Relaxed structures: amorphous Cu48Zr36W16

A learned potential made each cell by melting and quenching, and DFT then relaxed it at 0 K.

A cell of the glass, with its volume free (48 Cu, 16 W and 36 Zr atoms), relaxed in r2SCAN:
100
Lattice="11.8102 0 0 0 11.8102 0 0 0 11.8102" pbc="T T T"
Zr 4.592 4.514 0.125
Cu 6.722 3.045 0.18
Cu 4.59 10.982 0.454
Cu 6.354 9.091 0.616
Cu 2.157 3.477 0.652
Cu 2.494 6.12 0.735
Cu 4.573 1.898 0.878
Cu 9.182 4.165 0.947
Cu 8.865 9.483 0.928
Zr 11.096 2.268 0.952
Zr 2.157 0.469 1.081
Zr 11.61 10.374 1.235
Cu 2.42 9.609 1.29
Zr 8.399 6.895 1.447
W 11.002 7.8 1.455
Cu 9.46 0.218 1.564
Cu 6.706 4.939 1.678
Zr 11.725 5.145 1.823
Zr 6.883 11.305 2.048
Zr 4.95 7.212 2.256
Cu 4.5 9.766 2.507
Zr 7.804 2.5 2.572
Cu 3.268 4.994 2.738
Cu 4.454 0.478 2.794
Zr 1.642 7.59 2.832
Cu 11.663 0.609 2.913
Cu 4.86 2.98 3.1
Cu 6.952 8.951 3.08
Zr 1.823 2.649 3.179
Cu 9.423 9.253 3.2
Cu 8.761 4.884 3.336
W 2.154 11.104 3.585
Zr 10.823 3.313 4.195
Zr 10.69 6.799 4.16
Cu 7.896 7.026 4.171
Zr 9.363 0.211 4.282
Zr 6.037 5.132 4.275
Cu 6.347 1.227 4.4
Cu 3.203 8.892 4.441
W 1.319 5.18 4.58
Zr 11.759 9.678 4.637
Cu 3.554 6.49 4.776
Cu 5.589 7.884 4.882
Zr 5.384 10.586 4.952
W 0.665 0.585 5.231
Zr 3.544 1.318 5.167
Cu 3.606 4.027 5.232
W 8.498 2.606 5.366
Zr 8.389 9.198 5.73
Cu 1.378 3.006 6.049
W 1.309 7.434 6.081
Zr 8.885 5.174 6.18
Cu 2.538 10.472 6.174
Zr 6.001 3.048 6.464
Cu 6.958 7.072 6.615
W 11.665 5.312 6.66
Cu 4.948 5.696 6.713
Cu 10.621 7.956 6.672
W 3.775 8.221 6.833
Cu 10.471 11.128 6.778
Zr 7.65 0.239 6.933
Zr 10.664 1.997 7.159
W 5.947 9.602 7.311
W 4.758 0.392 7.568
Zr 2.491 5.401 7.634
W 3.533 2.626 7.769
Zr 1.69 0.53 7.921
Cu 8.481 3.123 8.135
Cu 7.008 5.096 8.068
Zr 0.432 9.538 8.094
Cu 0.789 3.392 8.4
Zr 8.973 7.229 8.561
W 9.104 10.008 8.642
Cu 10.312 4.832 8.801
Cu 11.761 6.96 8.847
W 3.608 10.062 8.752
Cu 4.923 4.58 9.048
Zr 5.626 7.299 8.992
Cu 2.291 7.827 8.994
Cu 8.675 0.87 9.243
Zr 6.287 2.256 9.366
Zr 6.378 10.498 9.796
Cu 10.361 2.754 9.99
Cu 2.943 3.673 10.004
Zr 10.966 11.721 10.138
Cu 3.317 6.094 10.248
Zr 3.863 0.74 10.258
Zr 8.038 4.803 10.46
Zr 1.176 1.853 10.559
Zr 0.623 4.963 10.598
W 10.483 9.001 10.568
W 1.646 10.333 10.596
Cu 7.914 8.229 10.741
Cu 10.206 6.382 11.057
Cu 8.532 11.158 11.211
W 0.909 7.863 11.322
Zr 3.875 8.528 11.255
Cu 8.703 1.806 11.545
Cu 6.406 0.715 11.571
Cu 6.13 6.697 11.6

A cell of the glass, with its volume free (48 Cu, 16 W and 36 Zr atoms), relaxed in r2SCAN:
100
Lattice="11.8127 0 0 0 11.8127 0 0 0 11.8127" pbc="T T T"
Cu 7.337 10.913 0.014
Cu 8.821 1.047 0.175
Cu 3.99 1.797 0.205
Zr 8.594 3.619 0.27
Cu 6.839 5.665 0.36
Zr 4.1 6.306 0.435
W 3.417 9.136 0.514
Zr 2.3 11.696 0.639
Zr 6.398 8.498 0.672
Cu 0.768 9.562 0.93
Zr 10.215 10.845 0.961
Cu 10.822 4.534 1.118
Zr 1.132 2.634 1.15
Zr 6.451 1.399 1.258
Cu 1.466 5.282 1.383
Zr 11.201 7.232 1.457
Cu 10.45 2.026 1.606
W 3.948 3.91 1.919
Zr 4.94 10.781 2.113
Cu 1.894 7.696 2.191
Cu 9.1 8.734 2.198
Cu 6.714 3.803 2.371
Zr 8.471 6.106 2.385
Cu 7.525 10.561 2.467
Cu 0.39 0.337 2.622
Cu 5.76 5.994 2.582
Cu 9.183 3.523 3.088
Zr 9.052 0.748 3.406
Zr 3.859 1.454 3.356
Zr 4.474 8.058 3.364
Zr 2.396 10.176 3.398
W 2.9 5.738 3.455
Cu 7.11 8.293 3.547
Zr 11.523 4.856 3.736
Zr 11.378 9.821 3.701
W 1.97 3.292 3.782
Cu 11.327 2.164 3.881
Cu 6.313 0.413 3.993
Cu 10.147 7.355 4.178
Cu 7.265 2.657 4.505
W 8.864 9.961 4.626
Zr 4.964 4.165 4.683
Cu 1.384 0.662 4.849
Cu 8.206 5.068 4.832
Cu 6.155 6.573 5.015
Zr 1.166 7.44 5.175
Cu 3.832 11.498 5.543
Cu 3.696 8.967 5.721
Cu 7.896 0.524 5.822
W 9.566 2.959 5.814
Cu 3.763 6.535 5.842
Zr 6.254 10.099 5.843
W 1.992 4.761 6.003
Zr 10.65 0.23 6.087
W 3.013 2.238 6.152
Zr 8.208 7.688 6.247
W 5.529 1.707 6.267
W 0.262 2.867 6.25
W 10.648 8.981 6.36
Zr 1.434 10.208 6.45
Zr 10.386 5.57 6.488
Zr 7.218 4.01 7.242
Cu 4.424 4.345 7.281
Cu 8.652 10.486 7.288
Cu 1.285 0.794 7.492
Zr 5.535 7.074 7.662
Cu 8.579 1.537 7.848
Cu 2.707 8.098 7.752
W 4.412 9.984 8.019
W 6.357 0.2 8.135
Cu 3.585 0.529 8.113
Cu 0.386 4.748 8.172
Cu 2.301 3.28 8.312
Cu 8.395 6.232 8.409
Zr 0.09 7.514 8.409
Cu 11.278 10.451 8.449
Cu 11.048 1.155 8.656
Cu 9.491 8.608 8.807
Zr 9.944 3.541 8.94
Zr 2.798 5.8 8.868
Zr 6.912 9.35 9.123
Zr 4.882 2.585 9.268
Zr 1.93 10.098 9.708
Cu 5.158 5.268 9.8
Zr 9.045 11.434 9.788
Cu 7.434 4.542 9.933
W 4.361 8.252 10.047
Zr 1.685 1.604 10.054
Cu 7.397 1.928 10.122
Cu 6.828 7 10.232
Zr 4.86 11.253 10.648
W 0.357 4.688 10.723
Cu 11.16 9.091 10.675
Cu 11.691 11.58 10.714
Zr 9.622 6.35 10.75
Cu 10.919 2.12 11.048
Zr 1.467 7.302 11.127
W 2.826 4.018 11.156
Cu 8.79 8.882 11.318
Cu 5.685 3.627 11.665

A cell of the glass, with its volume free (48 Cu, 16 W and 36 Zr atoms), relaxed in r2SCAN:
100
Lattice="11.832 0 0 0 11.832 0 0 0 11.832" pbc="T T T"
Cu 3.174 10.416 0.104
Zr 0.135 7.616 0.203
Zr 5.556 11.562 0.164
W 8.218 0.404 0.326
Cu 0.761 0.717 0.327
Cu 10.489 2.014 0.34
Cu 9.402 5.987 0.306
Cu 11.661 4.997 0.409
Cu 8.161 3.062 0.646
Zr 4.506 4.178 0.757
Cu 3.038 7.694 0.773
Cu 7.202 9.621 0.818
Zr 3.163 1.39 0.941
Cu 5.417 6.876 0.864
Cu 9.481 8.367 0.951
Zr 10.585 10.935 1.215
Cu 1.935 5.104 1.525
Cu 9.949 4.001 1.819
Zr 7.235 5.396 1.916
Zr 0.521 2.779 2.249
Zr 1.754 10.111 2.27
Zr 6.298 1.903 2.447
Zr 4.82 8.974 2.532
Cu 1.465 7.323 2.621
Cu 4.295 11.636 2.604
W 9.518 1.546 2.651
W 7.888 11.322 2.667
Cu 3.801 6.086 2.761
Zr 10.639 6.295 2.814
Cu 11.225 8.831 2.857
W 3.172 3.366 3.124
Zr 7.921 8.447 3.21
Cu 2.193 0.787 3.542
Cu 8.241 3.514 3.542
W 5.528 4.14 3.886
Cu 1.183 5.106 3.872
Cu 8.287 5.945 4.148
W 9.923 10.713 4.085
W 11.57 0.841 4.202
W 5.775 6.696 4.339
Cu 6.002 11.191 4.307
Cu 0.274 7.393 4.798
W 3.416 10.528 4.755
Zr 2.938 7.691 4.912
Zr 4.416 1.521 4.979
Cu 9.926 8.318 5.014
Zr 10.594 3.399 5.091
Zr 8.404 1.046 5.261
W 1.565 2.773 5.329
Cu 3.333 4.855 5.273
Zr 0.583 10.034 5.293
Cu 10.119 5.98 5.518
W 5.494 8.884 5.505
Cu 7.892 10.096 5.632
Zr 7.557 4.218 6.054
W 2.071 0.648 6.502
Zr 0.81 5.482 6.475
Zr 7.801 7.476 6.452
Cu 5.051 3.444 6.566
W 11.274 0.805 6.773
Cu 10.116 9.95 6.901
Zr 5.061 6.063 6.996
Zr 5.635 11.163 7.071
Cu 6.743 1.709 7.224
Cu 0.842 8.162 7.315
Zr 2.972 9.779 7.342
Cu 10.404 7.434 7.426
W 9.26 2.484 7.803
W 9.836 4.897 7.76
Cu 4.304 1.507 8.008
Cu 2.779 6.815 8.034
W 0.102 3.102 8.093
Cu 0.53 10.711 8.121
Zr 2.862 3.838 8.195
Zr 8.524 11.554 8.385
Zr 5.482 8.492 8.527
Cu 7.351 6.082 8.744
Cu 8.429 8.772 8.702
Zr 6.373 3.552 9.004
Zr 0.398 5.769 9.356
Zr 2.25 0.554 9.511
Cu 6.112 0.767 9.522
Zr 11.038 9.011 9.452
Cu 4.381 10.727 9.622
Cu 9.625 6.651 9.717
Zr 10.973 0.822 9.814
Cu 8.25 1.885 10.144
Zr 4.669 6.024 10.142
Zr 2.419 8.526 10.082
Cu 6.824 10.249 10.079
Cu 4.029 2.509 10.344
Zr 9.916 3.944 10.438
Zr 1.257 3.16 10.913
Cu 9.081 10.064 10.908
Zr 7.492 7.641 10.99
Cu 7.201 4.972 11.104
Cu 2.277 5.805 11.124
Cu 0.771 10.425 11.103
Cu 5.002 8.83 11.307
Cu 6.155 2.315 11.512

A cell of the glass, with its volume free (48 Cu, 16 W and 36 Zr atoms), relaxed in r2SCAN:
100
Lattice="11.8096 0 0 0 11.8096 0 0 0 11.8096" pbc="T T T"
Zr 11.177 2.189 0.128
Cu 8.74 9.849 0.069
Zr 2.484 2.478 0.232
Cu 0.829 4.552 0.24
Zr 6.084 9.005 0.231
Zr 7.871 4.94 0.308
Cu 6.873 2.301 0.648
W 4.894 4.137 0.695
Cu 10.446 7.702 0.685
Zr 3.584 10.92 0.721
Cu 8.797 0.575 0.848
Cu 6.339 11.702 0.955
Cu 8.088 7.556 1.331
Zr 1.121 9.115 1.297
W 10.765 10.937 1.481
Cu 9.098 2.974 1.635
Zr 2.673 6.019 1.684
Zr 10.669 5.217 1.76
W 1.213 0.387 2.07
Zr 5.801 6.446 2.338
Cu 3.915 8.495 2.305
Cu 7.957 10.391 2.307
Zr 4.525 1.306 2.589
Cu 5.488 10.346 2.722
Cu 10.748 1.586 2.855
Zr 1.201 3.336 2.861
W 6.74 3.688 2.875
Cu 0.335 7.131 2.947
W 7.629 1.236 2.966
W 4.127 3.978 3.092
Zr 9.887 8.521 3.074
Cu 8.348 5.865 3.192
Cu 2.993 10.593 3.39
Cu 7.262 8.409 3.658
Cu 2.277 8.089 4.09
Zr 0.419 10.041 4.166
Cu 10.858 5.537 4.332
Cu 3.952 6.361 4.349
Zr 9.166 3.437 4.387
Zr 9.543 11.483 4.356
Cu 1.642 5.677 4.48
Cu 6.772 11.151 4.587
Zr 1.882 1.099 4.809
Zr 4.889 8.871 4.857
Zr 6.137 2.093 5.12
Zr 6.265 5.206 5.331
Cu 4.333 11.514 5.296
Cu 0.476 3.76 5.366
Cu 11.005 1.78 5.536
Zr 8.799 6.87 5.647
Zr 3.358 3.997 5.736
W 0.068 7.3 5.838
Cu 10.077 9.268 5.765
Cu 2.393 9.909 5.836
Cu 7.539 9.291 6.129
Cu 8.578 1.299 6.172
Cu 0.019 11.556 6.515
Cu 3.986 1.645 6.731
Cu 8.088 3.768 6.897
Zr 2.939 7.38 6.986
Cu 5.846 7.395 6.994
Cu 1.136 2.373 7.23
Zr 10.606 4.929 7.229
Cu 1.549 5.02 7.299
Zr 6.346 11.582 7.268
Cu 5.625 3.333 7.404
W 0.29 9.161 7.495
W 4.526 9.622 7.492
Zr 2.479 11.658 7.788
Zr 9.427 10.796 7.903
W 9.812 7.785 8.055
Cu 4.82 5.483 8.217
Zr 10.485 1.834 8.283
Cu 7.658 1.853 8.39
Zr 7.573 5.943 8.561
W 0.558 6.849 8.802
Zr 3.1 3.079 8.904
Zr 7.209 8.996 8.908
Cu 5.095 1.245 9.01
Cu 0.084 11.241 9.033
Cu 9.004 3.83 9.271
Cu 4.714 7.802 9.371
W 0.537 4.12 9.556
Cu 0.959 1.603 9.699
W 4.798 10.465 9.839
Zr 2.214 9.156 9.868
Zr 6.21 3.558 10.002
Cu 3.016 0.453 10.246
Zr 3.041 5.689 10.203
Zr 10.815 9.104 10.332
Zr 7.337 11.76 10.326
Zr 10.308 5.74 10.393
Cu 10.094 11.802 10.621
Cu 8.705 2.204 10.835
Cu 8.4 7.58 10.764
W 5.737 6.207 11.138
W 0.91 7.009 11.343
Cu 4.886 1.457 11.457
W 0.866 11.517 11.502
Cu 3.617 7.967 11.747

A cell of the glass, with its volume free (48 Cu, 16 W and 36 Zr atoms), relaxed in r2SCAN:
100
Lattice="11.8133 0 0 0 11.8133 0 0 0 11.8133" pbc="T T T"
W 5.255 4.161 0.117
W 10.582 1.192 0.26
Zr 1.271 11.315 0.281
W 3.543 1.577 0.362
Cu 7.726 9.169 0.423
W 11.32 3.736 0.526
Zr 2.384 4.405 0.735
W 8.285 0.219 0.843
Cu 0.059 6.214 0.797
Cu 4.344 6.726 0.855
W 0.469 8.908 1.03
Zr 3.415 9.21 1.195
Zr 9.727 7.771 1.256
Cu 9.427 5.159 1.423
Zr 5.856 11.046 1.529
Zr 6.239 2.332 1.998
Cu 2.123 6.914 1.965
Cu 7.09 4.975 2.089
Zr 0.935 1.897 2.271
Cu 3.351 0.121 2.394
Zr 6.311 7.875 2.432
Zr 10.569 10.841 2.438
Zr 9.621 2.407 2.62
Cu 8.189 9.887 2.611
Cu 3.617 2.573 2.783
Zr 4.394 5.121 2.976
Zr 11.658 4.908 3.229
W 0.024 7.799 3.295
Zr 1.578 10.332 3.529
W 7.768 0.511 3.552
Cu 3.761 7.722 3.599
Cu 8.9 5.453 3.667
Cu 4.398 10.023 3.675
Cu 1.961 6.093 4.181
Cu 2.237 3.678 4.342
Cu 11.42 0.551 4.396
Zr 8.765 7.963 4.424
Cu 2.162 0.985 4.494
Zr 5.019 1.001 4.498
Cu 6.52 5.986 4.47
W 6.762 10.33 4.625
Zr 7.36 3.359 4.8
Cu 10.11 3.94 5.085
Cu 11.338 9.487 5.116
Cu 4.685 3.797 5.17
Cu 9.421 1.658 5.272
Cu 0.35 2.634 5.602
Cu 3.961 6.07 5.562
W 11.137 6.87 5.662
Zr 2.01 8.247 5.753
Zr 5.572 8.248 5.832
Zr 9.325 10.816 5.829
Cu 8.654 5.628 6.11
Cu 7.2 0.793 6.191
Zr 3.813 10.771 6.23
Zr 0.82 11.507 6.638
Zr 3.038 2.163 6.654
Zr 1.524 5.269 6.731
Cu 5.727 2.86 7.072
Zr 6.233 5.625 7.188
Cu 6.838 10.219 7.234
Cu 10.591 1.52 7.29
Zr 8.7 8.04 7.415
Cu 11.708 8.927 7.474
Zr 10.615 4.429 7.578
Cu 3.897 4.648 7.741
Cu 3.804 7.408 7.712
Zr 8.246 2.624 8.049
Cu 2.341 9.546 8.058
Cu 8.652 11.707 8.117
W 0.954 2.474 8.326
Zr 5.65 0.595 8.382
Cu 10.899 6.867 8.51
Cu 4.825 9.639 8.702
Cu 1.553 7.408 8.85
Cu 6.402 7.764 8.955
Cu 10.053 9.655 9.049
W 8.337 5.491 9.068
Zr 2.488 0.171 9.232
Zr 11.215 0.184 9.46
W 6.302 3.978 9.54
Zr 3.659 2.965 9.756
Cu 10.561 2.909 9.878
Zr 0.84 5.013 9.94
Cu 0.669 9.657 9.91
Zr 7.366 10.35 10.03
Zr 4.145 6.209 10.1
Cu 8.762 0.969 10.221
Cu 8.905 7.945 10.279
Cu 3.044 9.183 10.354
Cu 11.327 7.753 10.681
W 4.597 11.405 10.825
Cu 10.047 5.62 10.87
W 1.136 2.144 11.026
W 6.302 1.449 11.072
Cu 5.405 8.69 11.247
Zr 7.079 6.402 11.441
Cu 1.95 7.193 11.352
Zr 8.339 3.372 11.522
Cu 10.161 10.222 11.501

A cell of the glass, with its volume free (48 Cu, 16 W and 36 Zr atoms), relaxed in r2SCAN:
100
Lattice="11.8312 0 0 0 11.8312 0 0 0 11.8312" pbc="T T T"
Cu 9.129 1.266 0.029
W 7.529 3.463 0.036
Cu 11.658 5.424 0.171
Zr 3.795 8.772 0.77
Cu 1.193 9.427 0.788
Cu 1.189 1.358 0.915
Zr 2.023 4.117 1.344
Cu 1.479 7.056 1.319
Cu 3.463 1.8 1.426
Zr 10.544 3.013 1.46
Zr 10.691 7.853 1.466
Cu 4.683 11.55 1.608
Zr 5.358 3.607 1.705
Zr 8.52 5.638 1.67
Cu 6.485 10.062 1.734
Cu 8.86 10.233 1.72
Zr 11.147 11.485 1.651
Cu 3.865 6.169 1.822
Cu 5.923 7.634 1.939
Zr 7.423 0.922 1.973
Cu 11.684 5.367 2.552
Zr 2.343 10.996 2.765
Cu 7.774 3.415 2.87
Cu 0.732 8.874 3.104
Cu 5.926 5.71 3.306
W 9.89 1.284 3.438
Zr 7.897 8.225 3.527
Zr 1.177 1.93 3.625
W 3.244 4.249 3.627
W 1.959 6.553 3.701
Cu 10.289 9.643 3.711
Cu 10.036 4.071 3.828
Zr 4.832 1.252 3.918
Cu 4.346 7.393 3.974
Zr 5.134 9.922 4.034
Cu 8.026 5.516 4.41
Zr 10.635 6.928 4.435
Cu 5.767 3.722 4.618
Zr 8.159 11.288 4.575
Cu 2.638 8.99 4.745
Zr 11.686 11.504 5.02
Zr 7.964 2.449 5.305
Zr 0.803 4.591 5.261
Cu 6.304 7.105 5.544
Cu 0.305 8.892 5.52
Cu 10.769 2.57 5.629
W 3.208 2.677 5.751
Zr 4.233 5.442 5.926
Zr 2.769 11.561 5.858
W 9.774 4.921 6.21
Cu 1.978 7.047 6.172
W 6.795 9.531 6.235
Cu 8.639 7.27 6.381
W 5.467 11.773 6.553
W 7.234 4.956 6.825
Zr 9.608 9.735 6.805
Cu 10.113 0.646 6.889
W 1.044 2.091 6.945
Zr 4.311 8.569 7.103
W 7.69 0.482 7.519
Zr 5.568 2.743 7.471
Zr 11.502 7.076 7.546
Cu 1.658 9.259 7.451
W 8.872 3.075 7.866
Cu 11.436 4.11 7.946
Zr 2.405 4.453 8.081
W 3.111 1.5 8.402
Zr 0.877 11.559 8.502
Cu 9.304 5.786 8.59
Cu 2.373 7.192 8.607
Zr 6.881 7.248 8.586
Cu 3.709 10.735 8.562
Cu 10.972 1.861 8.76
Cu 4.679 5.716 8.835
Zr 6.65 10.143 8.942
Cu 9.15 8.519 9.177
Cu 11.47 9.28 9.212
Cu 5.318 0.622 9.357
W 7.04 4.367 9.414
Zr 9.599 11.462 9.599
Cu 0.371 5.628 9.673
W 7.524 1.837 9.829
W 4.658 8.199 10.015
Cu 2.24 9.34 9.99
Zr 1.318 2.797 10.272
Zr 4.408 3.195 10.46
Zr 9.989 3.811 10.452
Cu 10.284 7.028 10.647
Cu 8.268 5.995 10.865
Zr 2.696 6.064 10.945
Cu 0.646 7.801 10.897
Cu 0.491 10.875 10.997
Zr 3.08 0.086 11.116
Cu 11.33 1.179 11.053
Cu 5.352 10.493 11.25
Cu 10.271 9.543 11.391
Cu 7.612 11.247 11.481
Zr 5.69 6.035 11.551
Zr 7.666 8.502 11.687
Cu 5.7 1.211 11.754
